Relaxed point defects in COAl2 (Pna21)

Each is one defect in a periodic cell, named by the atoms that it adds and removes. Nearby atoms may have rearranged, and its site needn't be the most stable one. Unless it was free, the lattice is the bulk crystal's, which may come from another functional.

Al in place of one O atom (Al33C16O15, charge +1), loosely relaxed in r2SCAN:
64
Lattice="-5.6028 -6.2586 5.0728 5.6028 -6.2586 5.0728 -5.6028 6.2586 5.0728" pbc="T T T"
O -0.545 -0.851 2.697
Al -0.357 -3.869 4.408
Al -3.283 0.715 4.428
Al -3.218 -2.404 4.473
Al -0.573 -0.993 4.614
O -2.102 -3.817 5.036
C -5.052 3.991 5.028
O 0.463 -5.486 5.071
O 3.138 -3.88 5.052
C -5.053 -2.627 5.109
C 0.576 -2.37 5.118
C -2.363 -0.813 5.112
O -5.137 0.715 5.068
O -2.483 2.35 5.077
Al -4.67 -4.83 5.673
Al -2.382 -6.999 6.924
Al -2.307 -3.938 6.94
Al -5.184 3.909 6.947
Al 3.238 -7.018 6.975
Al 0.441 -5.441 7.012
Al 3.214 -3.969 6.996
Al 0.449 -2.408 7.034
Al -2.375 -0.732 7.028
Al -5.159 0.829 6.987
Al -2.474 2.298 6.968
Al -5.15 -2.401 7.077
C -3.493 -5.426 7.484
O -6.033 -0.784 7.542
C -6.145 2.358 7.549
O -3.302 -8.59 7.571
O 2.345 -8.648 7.622
O -0.384 -7.067 7.616
C 2.245 -5.498 7.584
C -0.559 -3.944 7.629
O -3.241 -2.368 7.597
O -0.461 -0.753 7.581
C -3.384 0.777 7.644
C -6.259 -3.805 7.761
Al -5.37 -5.457 7.937
Al -0.75 -10.148 9.328
Al -8.624 0.69 9.273
Al -3.296 -8.544 9.5
Al -0.364 -7.198 9.531
Al -3.18 -5.509 9.547
Al -0.432 -3.847 9.53
Al -8.855 -2.26 9.499
Al -3.19 -2.324 9.51
Al -5.952 -0.84 9.513
Al -0.45 -0.675 9.591
Al -3.282 0.703 9.562
Al -6.21 -3.708 9.718
O -5.239 -5.542 9.942
C -2.186 -7.09 9.985
O -2.309 -3.911 10.086
C -4.96 -2.338 10.119
C -7.733 -0.837 10.08
C -2.261 -0.812 10.14
Al -2.316 -7.064 11.919
Al -2.334 -3.941 12.01
Al -5.102 -2.363 12.016
Al -5.176 -5.448 12.097
C -3.31 -5.517 12.414
C -6.218 -3.877 12.476
O -3.258 -8.602 12.644

Al in place of one O atom (Al33C16O15, charge +3), loosely relaxed in r2SCAN:
64
Lattice="-5.6028 -6.2586 5.0728 5.6028 -6.2586 5.0728 -5.6028 6.2586 5.0728" pbc="T T T"
Al 0.383 -2.42 2.015
O -0.523 -0.814 2.593
Al 2.319 -5.512 4.47
Al -3.234 -2.293 4.482
Al -0.48 -0.795 4.524
Al -3.288 0.751 4.47
Al -0.288 -3.724 4.606
Al -4.018 -5.97 4.898
O 0.419 -5.464 5.105
O 3.197 -3.886 5.093
O -2.203 -3.827 5.068
C -5.047 -2.371 5.07
C 0.639 -2.215 5.1
C -2.275 -0.755 5.081
O -5.183 0.804 5.1
O -2.389 2.382 5.106
C -5.042 3.931 5.133
Al 0.413 -8.659 7.047
Al -2.323 -7.006 7.001
Al 3.181 -6.99 7.03
Al 0.404 -5.421 7.04
Al 3.174 -3.969 7.019
Al -2.397 -3.938 6.969
Al -5.182 -2.414 6.99
Al 0.419 -2.369 7.006
Al -2.424 -0.731 6.986
Al -5.205 0.794 7.009
Al -2.416 2.284 7.032
Al -5.326 -5.437 7.143
C -3.441 -5.498 7.461
O -3.272 -8.602 7.599
O 2.3 -8.603 7.623
O -0.484 -7.034 7.606
C 2.188 -5.469 7.63
C -6.246 -3.874 7.645
C -0.604 -3.891 7.589
O -3.304 -2.361 7.614
O -6.106 -0.784 7.635
O -0.512 -0.8 7.619
C -3.43 0.786 7.628
C -6.334 2.233 7.736
Al -7.602 1.018 8.884
Al -3.319 -5.521 9.44
Al -0.536 -10.107 9.543
Al -3.197 -8.522 9.529
Al -0.463 -3.874 9.497
Al -8.826 -2.328 9.528
Al -3.308 -2.304 9.52
Al -0.622 -0.941 9.52
Al -0.429 -7.081 9.555
Al -6.111 -3.891 9.574
Al -5.978 -0.912 9.589
C -2.238 -6.972 10.089
O -2.407 -3.913 10.105
C -7.853 -0.655 10.062
O -5.17 -5.47 10.164
C -5.071 -2.418 10.197
C -2.348 -0.799 10.181
Al -2.436 -7.061 11.985
Al -2.523 -3.877 11.959
Al -5.242 -5.443 12.128
O -3.302 -8.603 12.696
C -6.22 -3.919 12.696
C -3.426 -5.496 12.758

Al in place of one O atom (Al33C16O15, charge +5), loosely relaxed in r2SCAN:
64
Lattice="-5.6028 -6.2586 5.0728 5.6028 -6.2586 5.0728 -5.6028 6.2586 5.0728" pbc="T T T"
O -0.517 -0.849 2.637
Al 2.343 -5.465 4.508
Al -3.267 -2.245 4.526
Al -3.267 0.78 4.476
Al -0.445 -3.84 4.607
Al -0.5 -0.827 4.559
Al -3.347 -5.431 5.066
O -2.357 -3.803 5.132
O 3.168 -3.834 5.111
C -5.083 -2.313 5.117
C -2.284 -0.733 5.118
O -5.188 0.793 5.122
O -2.367 2.417 5.096
C -5.046 3.89 5.125
O 0.488 -5.471 5.16
C 0.597 -2.284 5.152
Al -2.294 -7.035 6.976
Al 3.143 -3.937 7.045
Al -2.429 -3.827 7.014
Al -5.203 -2.351 7.044
Al -2.421 -0.691 7.017
Al -5.062 0.826 7.002
Al -2.397 2.316 6.985
Al -5.259 3.801 7.048
Al 0.471 -8.652 7.122
Al 3.19 -6.99 7.085
Al 0.417 -5.434 7.072
Al 0.296 -2.48 7.058
Al -5.394 -5.459 7.247
C -3.48 -5.466 7.245
O -3.308 -8.601 7.527
O -0.47 -7.042 7.61
C 2.199 -5.465 7.649
C -0.678 -3.983 7.648
C -6.257 -3.844 7.648
O -0.528 -0.822 7.632
O 2.325 -8.613 7.685
O -3.305 -2.317 7.669
C -3.338 0.845 7.672
C -6.336 2.151 7.714
O -5.865 -0.719 7.782
Al -7.3 0.336 8.262
Al -3.341 -5.435 9.326
Al -3.288 -8.594 9.392
Al -8.843 -2.253 9.52
Al -0.575 -1.026 9.491
Al -0.663 -9.916 9.554
Al -0.468 -7.034 9.571
Al -6.111 -3.863 9.585
Al -0.479 -3.908 9.552
Al -3.228 -2.284 9.57
Al -5.804 -0.913 9.769
C -2.344 -6.987 9.898
C -7.712 -0.686 10.014
O -5.172 -5.48 10.116
O -2.389 -3.92 10.118
C -2.266 -0.737 10.225
C -4.962 -2.477 10.287
Al -3.21 -7.177 11.572
Al -2.541 -3.901 12.019
Al -5.305 -5.422 12.162
O -3.427 -8.638 12.688
C -3.464 -5.557 12.704
C -6.223 -3.884 12.738

Al in place of one O atom (Al33C16O15, charge -1), loosely relaxed in r2SCAN:
64
Lattice="-5.6028 -6.2586 5.0728 5.6028 -6.2586 5.0728 -5.6028 6.2586 5.0728" pbc="T T T"
Al 0.408 -2.323 1.887
O -0.513 -0.813 2.666
Al -0.373 -3.834 4.444
Al -3.288 0.715 4.404
Al -3.203 -2.41 4.472
Al -0.512 -0.819 4.587
O -2.133 -3.873 5.047
O 3.067 -3.9 5.05
C -5.071 -2.63 5.026
C -5.068 4.003 5.035
O 0.456 -5.478 5.063
C 0.529 -2.307 5.106
C -2.35 -0.809 5.069
O -5.153 0.709 5.069
O -2.561 2.331 5.062
Al -4.873 -4.789 5.152
Al -2.522 2.303 6.909
Al -2.395 -6.974 6.986
Al 3.273 -7.001 6.985
Al 0.432 -5.414 7.001
Al -2.375 -4.064 7.028
Al 3.247 -3.984 7.029
Al -5.165 -2.515 7.038
Al 0.425 -2.371 7.015
Al -2.368 -0.762 6.986
Al -5.152 0.815 7.003
Al -5.189 -5.418 7.392
O 2.369 -8.651 7.625
O -3.331 -8.606 7.577
O -0.373 -7.029 7.622
C 2.229 -5.503 7.565
C -0.561 -3.913 7.6
O -3.253 -2.401 7.563
O -6.002 -0.807 7.567
O -0.503 -0.78 7.563
C -3.363 0.754 7.632
C -6.115 2.357 7.586
C -3.316 -5.53 7.882
C -6.257 -3.851 7.866
Al -0.93 -9.95 9.156
Al -8.559 0.705 9.225
Al -3.346 -8.538 9.517
Al -0.365 -7.186 9.525
Al -0.442 -3.823 9.503
Al -8.863 -2.269 9.525
Al -3.171 -2.344 9.497
Al -5.953 -0.878 9.517
Al -0.466 -0.636 9.599
Al -3.276 0.68 9.556
Al -3.216 -5.596 9.843
Al -6.094 -3.842 9.815
C -2.137 -7.231 10.098
O -2.248 -3.875 10.142
C -4.928 -2.333 10.105
C -7.744 -0.817 10.109
O -5.235 -5.519 10.22
C -2.266 -0.828 10.152
Al -2.264 -7.143 11.986
Al -2.288 -3.914 12.01
Al -5.09 -2.301 11.982
C -3.244 -5.525 12.316
C -6.277 -3.759 12.319
Al -5.187 -5.391 12.356
O -3.277 -8.618 12.688

Al in place of one O atom (Al33C16O15, charge -3), loosely relaxed in r2SCAN:
64
Lattice="-5.6028 -6.2586 5.0728 5.6028 -6.2586 5.0728 -5.6028 6.2586 5.0728" pbc="T T T"
O -0.527 -0.87 2.675
Al -0.396 -3.849 4.448
Al -3.272 0.736 4.414
Al -3.238 -2.338 4.48
Al -0.488 -0.837 4.565
O 0.48 -5.486 5.049
O -2.176 -3.835 5.048
C -5.037 -2.197 5.04
O 3.098 -3.858 5.061
C 0.553 -2.332 5.067
C -2.301 -0.772 5.05
O -5.179 0.781 5.053
O -2.453 2.334 5.079
C -5.037 3.735 5.059
Al -5.076 -5.345 5.208
Al -2.409 -6.946 6.949
Al -5.174 -2.414 6.936
Al 3.302 -7.006 6.978
Al 0.463 -5.428 6.957
Al -2.371 -4.034 6.982
Al 3.275 -3.961 6.989
Al 0.429 -2.399 6.962
Al -2.362 -0.759 6.952
Al -5.157 0.834 6.998
Al -2.436 2.312 6.965
Al -5.196 3.888 6.965
Al -5.185 -5.384 7.529
C -0.551 -3.943 7.549
O -0.568 -0.92 7.522
O -3.32 -8.593 7.571
O 2.374 -8.635 7.624
O -0.403 -6.994 7.577
C 2.26 -5.486 7.559
O -3.245 -2.388 7.559
O -6.027 -0.751 7.593
C -3.357 0.763 7.609
C -6.154 2.339 7.609
C -3.272 -5.483 7.834
C -6.24 -3.744 7.8
Al -8.603 0.749 9.275
Al -0.632 -9.835 9.373
Al -3.299 -8.537 9.509
Al -0.436 -7.024 9.491
Al -0.464 -3.934 9.461
Al -3.22 -2.363 9.489
Al -8.869 -2.278 9.521
Al -0.476 -1.021 9.529
Al -5.956 -0.877 9.506
Al -3.167 0.703 9.528
Al -6.099 -3.827 9.737
Al -3.287 -5.563 9.795
O -5.227 -5.496 9.85
C -2.2 -7.143 10.111
O -2.275 -3.887 10.132
C -4.957 -2.338 10.14
C -2.279 -0.884 10.144
C -7.747 -0.816 10.089
Al -2.313 -7.077 12.007
Al -2.326 -3.923 12.016
Al -5.105 -2.324 12.023
C -3.327 -5.493 12.341
C -6.23 -3.774 12.472
O -3.296 -8.604 12.675
Al -5.214 -5.414 12.912

Al in place of one O atom (Al33C16O15, charge +2, atomic moments summing to 0.4 μB), loosely relaxed in r2SCAN:
64
Lattice="-5.6028 -6.2586 5.0728 5.6028 -6.2586 5.0728 -5.6028 6.2586 5.0728" pbc="T T T"
Al 0.376 -2.439 2.037
O -0.498 -0.804 2.572
Al -3.229 -2.272 4.487
Al -0.467 -0.777 4.495
Al -3.289 0.764 4.462
Al -0.273 -3.732 4.618
O 0.425 -5.472 5.11
O 3.207 -3.889 5.097
O -2.182 -3.779 5.098
C -5.037 -2.33 5.073
C 0.65 -2.211 5.076
C -2.266 -0.733 5.054
O -5.188 0.772 5.098
O -2.376 2.395 5.106
C -5.08 3.791 5.183
Al -2.378 -6.956 6.984
Al 3.218 -6.978 7.017
Al -5.233 -5.403 7.042
Al 0.407 -5.434 7.038
Al -2.403 -3.953 6.994
Al 3.186 -3.965 7.023
Al -5.179 -2.404 6.987
Al 0.419 -2.384 6.977
Al -2.425 -0.735 6.961
Al -5.211 0.793 7.014
Al -2.405 2.29 7.036
Al 0.405 -8.661 7.058
O -0.562 -0.86 7.536
O -3.258 -8.593 7.603
O 2.309 -8.596 7.622
O -0.503 -7.035 7.604
C -3.41 -5.471 7.597
C 2.195 -5.47 7.617
C -6.228 -3.882 7.632
C -0.594 -3.902 7.583
O -3.302 -2.35 7.617
C -3.427 0.787 7.619
O -6.1 -0.791 7.654
C -6.343 2.217 7.773
Al -7.644 1.074 8.936
Al -3.175 -8.519 9.535
Al -3.313 -5.53 9.514
Al -0.477 -3.927 9.496
Al -3.313 -2.296 9.53
Al -0.571 -1.03 9.486
Al -3.253 0.736 9.536
Al -0.482 -10.116 9.595
Al -0.441 -7.081 9.557
Al -6.102 -3.889 9.557
Al -8.888 -2.316 9.558
Al -6.022 -0.901 9.593
Al -9.763 0.32 9.669
C -7.921 -0.62 10.046
C -2.229 -6.983 10.147
O -2.406 -3.909 10.131
O -5.179 -5.465 10.192
C -5.088 -2.4 10.203
C -2.308 -0.81 10.165
Al -2.42 -7.062 12.034
Al -2.505 -3.863 11.969
Al -5.271 -5.471 12.14
O -3.314 -8.604 12.712
C -3.424 -5.468 12.733
C -6.212 -3.926 12.732

Al in place of one O atom (Al33C16O15, charge +4, atomic moments summing to 0.4 μB), loosely relaxed in r2SCAN:
64
Lattice="-5.6028 -6.2586 5.0728 5.6028 -6.2586 5.0728 -5.6028 6.2586 5.0728" pbc="T T T"
O -0.516 -0.844 2.619
Al 2.345 -5.477 4.502
Al -3.27 -2.25 4.53
Al -0.489 -0.818 4.54
Al -3.267 0.771 4.484
Al -0.455 -3.833 4.624
Al -3.465 -5.448 5.057
O 3.177 -3.854 5.114
O -2.382 -3.817 5.135
C -5.083 -2.31 5.119
C 0.603 -2.281 5.146
C -2.273 -0.742 5.122
O -5.194 0.793 5.121
O -2.364 2.411 5.097
C -5.05 3.885 5.124
O 0.481 -5.475 5.163
Al -2.304 -7.018 6.994
Al -2.432 -3.85 7.019
Al 3.147 -3.941 7.044
Al -5.208 -2.346 7.045
Al -2.408 -0.699 7.028
Al -5.079 0.827 7.004
Al -2.386 2.313 6.992
Al -5.256 3.799 7.047
Al 0.46 -8.661 7.113
Al 3.189 -6.99 7.068
Al 0.421 -5.43 7.074
Al 0.3 -2.456 7.06
Al -5.378 -5.453 7.152
C -3.471 -5.467 7.31
O -3.307 -8.608 7.531
O -0.466 -7.041 7.607
C -0.666 -3.969 7.63
C -6.252 -3.851 7.639
O -0.515 -0.805 7.64
O 2.321 -8.613 7.68
C 2.201 -5.468 7.655
O -3.3 -2.318 7.668
C -3.347 0.84 7.661
C -6.336 2.162 7.727
O -5.89 -0.71 7.789
Al -7.323 0.365 8.297
Al -3.342 -5.444 9.33
Al -3.268 -8.606 9.399
Al -0.483 -3.894 9.537
Al -8.847 -2.255 9.528
Al -0.525 -0.937 9.538
Al -0.599 -9.999 9.583
Al -0.472 -7.048 9.571
Al -6.104 -3.87 9.569
Al -3.231 -2.28 9.568
Al -5.831 -0.914 9.775
C -2.341 -6.992 9.896
C -7.743 -0.671 10.029
O -5.177 -5.476 10.122
O -2.386 -3.917 10.111
C -2.27 -0.748 10.214
C -4.975 -2.477 10.272
Al -3.178 -7.168 11.574
Al -2.535 -3.899 12.007
Al -5.292 -5.416 12.152
O -3.419 -8.633 12.688
C -3.449 -5.55 12.666
C -6.217 -3.887 12.745

Al in place of one O atom (Al33C16O15, charge -2, atomic moments summing to 0.4 μB), loosely relaxed in r2SCAN:
64
Lattice="-5.6028 -6.2586 5.0728 5.6028 -6.2586 5.0728 -5.6028 6.2586 5.0728" pbc="T T T"
O -0.55 -0.843 2.703
Al -0.341 -3.843 4.377
Al -3.309 0.708 4.41
Al -3.198 -2.419 4.461
Al -0.515 -0.847 4.605
O -2.086 -3.881 4.875
C -5.1 -2.598 4.94
O 0.461 -5.478 5.048
O 3.094 -3.892 5.048
C -5.081 4.031 5.005
C 0.549 -2.332 5.094
C -2.359 -0.816 5.081
O -5.156 0.702 5.054
O -2.609 2.327 5.07
Al -4.739 -4.651 5.305
Al 0.51 -8.555 6.943
Al -2.532 2.302 6.906
Al -5.19 3.947 6.931
Al -2.405 -6.987 6.976
Al 3.257 -6.987 7
Al 0.393 -5.401 6.989
Al -2.528 -4.093 7.024
Al 3.244 -3.977 7.036
Al -5.117 -2.581 6.995
Al 0.382 -2.382 7.008
Al -2.354 -0.761 7.006
Al -5.14 0.796 6.978
Al -5.219 -5.446 7.43
O -0.496 -0.778 7.502
C -6.081 2.354 7.523
O -3.317 -8.615 7.571
O 2.382 -8.644 7.616
O -0.417 -7.023 7.606
C 2.195 -5.488 7.568
C -0.653 -3.92 7.572
O -3.254 -2.342 7.63
O -5.982 -0.814 7.571
C -3.359 0.757 7.638
C -3.349 -5.615 7.934
C -6.271 -3.848 7.905
Al -0.884 -10.118 9.114
Al -8.531 0.7 9.233
Al -3.312 -8.528 9.521
Al -0.4 -7.186 9.509
Al -0.469 -3.795 9.483
Al -8.876 -2.273 9.516
Al -3.149 -2.296 9.528
Al -5.938 -0.89 9.501
Al -3.265 0.69 9.56
Al -0.383 -0.476 9.737
Al -3.215 -5.612 9.863
Al -6.08 -3.823 9.856
C -2.14 -7.211 10.15
O -2.261 -3.865 10.147
C -4.902 -2.314 10.141
C -7.73 -0.842 10.1
O -5.231 -5.536 10.247
C -2.224 -0.786 10.175
Al -2.254 -7.138 12.024
Al -2.278 -3.917 12.017
C -3.25 -5.518 12.345
Al -5.194 -5.426 12.266
C -6.274 -3.781 12.267
O -3.293 -8.624 12.684

Al in place of one C atom (Al33C15O16, charge -1), loosely relaxed in r2SCAN:
64
Lattice="-5.6028 -6.2586 5.0728 5.6028 -6.2586 5.0728 -5.6028 6.2586 5.0728" pbc="T T T"
O -0.412 -0.772 2.506
Al -2.982 -2.331 4.323
Al -0.363 -3.862 4.405
Al -0.353 -0.793 4.426
Al -3.301 0.694 4.423
Al -3.287 -5.442 4.462
O -5.204 -5.588 5.024
O -2.117 -3.958 5.023
O 3.134 -3.95 5.032
C 0.597 -2.329 5.039
C -2.14 -0.732 5.027
O -5.173 0.849 5.045
C -5.062 3.897 5.038
O 0.448 -5.475 5.074
O -2.492 2.36 5.093
Al -4.969 -2.503 5.411
Al -5.155 3.878 6.949
Al 0.489 -8.607 6.976
Al -2.41 -6.966 6.966
Al 3.317 -6.941 6.975
Al 0.426 -5.393 6.987
Al -5.188 -5.32 6.956
Al 3.224 -3.972 7.016
Al -2.37 -3.902 6.958
Al 0.449 -2.391 6.956
Al -2.373 -0.778 6.954
Al -5.195 0.761 6.985
Al -2.47 2.283 6.97
O 2.47 -8.609 7.456
O -0.508 -6.995 7.481
O -3.253 -8.604 7.606
C 2.206 -5.498 7.58
C -3.384 -5.424 7.558
C -0.56 -3.899 7.577
O -0.422 -0.784 7.599
C -3.389 0.734 7.584
C -6.12 2.347 7.567
C -6.274 -4.004 7.829
Al -5.153 -2.39 7.8
O -3.025 -2.338 7.81
O -6.189 -0.677 7.783
Al -0.608 -10.29 9.323
Al -0.46 -7.004 9.438
Al -3.208 -8.528 9.549
Al -3.259 -5.472 9.476
Al -0.438 -3.858 9.489
Al -8.881 -2.289 9.523
Al -0.438 -0.868 9.525
Al -3.303 0.713 9.505
Al -3.119 -2.265 9.649
Al -6.142 -0.737 9.645
Al -6.164 -3.96 9.763
C -5.036 -2.31 9.99
C -2.25 -6.966 10.113
C -7.936 -0.767 10.146
O -5.065 -5.497 10.16
O -2.335 -3.897 10.151
C -2.206 -0.703 10.152
Al -2.346 -6.979 12.06
Al -5.135 -5.482 12.05
Al -2.311 -4 12.055
C -6.204 -3.937 12.428
O -3.254 -8.601 12.657
C -3.361 -5.459 12.676

Al in place of one C atom (Al33C15O16, charge -2, atomic moments summing to 0.4 μB), loosely relaxed in r2SCAN:
64
Lattice="-5.6028 -6.2586 5.0728 5.6028 -6.2586 5.0728 -5.6028 6.2586 5.0728" pbc="T T T"
O -0.42 -0.782 2.551
Al -0.38 -3.842 4.417
Al -3.082 -2.321 4.353
Al -3.315 0.705 4.403
Al -3.27 -5.479 4.517
Al -0.393 -0.785 4.454
O -2.131 -3.962 5.047
C 0.558 -2.309 5.05
C -2.198 -0.739 5.029
O -2.609 2.356 5.043
C -5.102 3.929 5.011
O 0.448 -5.457 5.064
O 2.997 -3.907 5.085
O -5.177 0.825 5.063
O -4.905 -5.779 5.319
Al -5.105 -2.737 5.349
Al -2.534 2.322 6.89
Al -5.182 3.904 6.927
Al -2.388 -6.965 6.972
Al 3.323 -6.941 6.991
Al 0.43 -5.393 6.981
Al 3.236 -3.98 7.009
Al -2.349 -3.909 6.977
Al 0.445 -2.39 6.963
Al -2.336 -0.755 6.958
Al -5.185 0.791 6.995
Al -5.131 -5.356 7.06
O 2.445 -8.605 7.469
O -0.484 -6.995 7.482
O -0.439 -0.801 7.542
O -3.275 -8.588 7.604
C 2.204 -5.505 7.571
C -3.318 -5.423 7.637
C -0.542 -3.905 7.582
C -3.37 0.754 7.591
C -6.125 2.36 7.573
O -6.162 -0.67 7.743
Al -5.147 -2.425 7.775
O -2.998 -2.32 7.765
C -6.274 -4.033 7.892
Al -0.723 -10.367 9.008
Al -0.438 -7.058 9.471
Al -3.234 -5.485 9.529
Al -0.436 -3.856 9.489
Al -8.911 -2.274 9.513
Al -3.261 0.733 9.523
Al -3.247 -8.517 9.574
Al -3.066 -2.245 9.61
Al -6.096 -0.726 9.604
Al -0.397 -0.704 9.552
Al -6.145 -3.91 9.875
C -4.966 -2.261 9.915
C -2.236 -6.988 10.144
C -7.872 -0.808 10.148
O -5.041 -5.528 10.172
O -2.325 -3.891 10.173
C -2.186 -0.7 10.18
Al -5.086 -2.281 11.952
Al -2.348 -6.98 12.077
Al -5.157 -5.476 12.065
Al -2.325 -3.989 12.081
C -6.232 -3.844 12.095
O -3.256 -8.597 12.661
C -3.376 -5.46 12.71
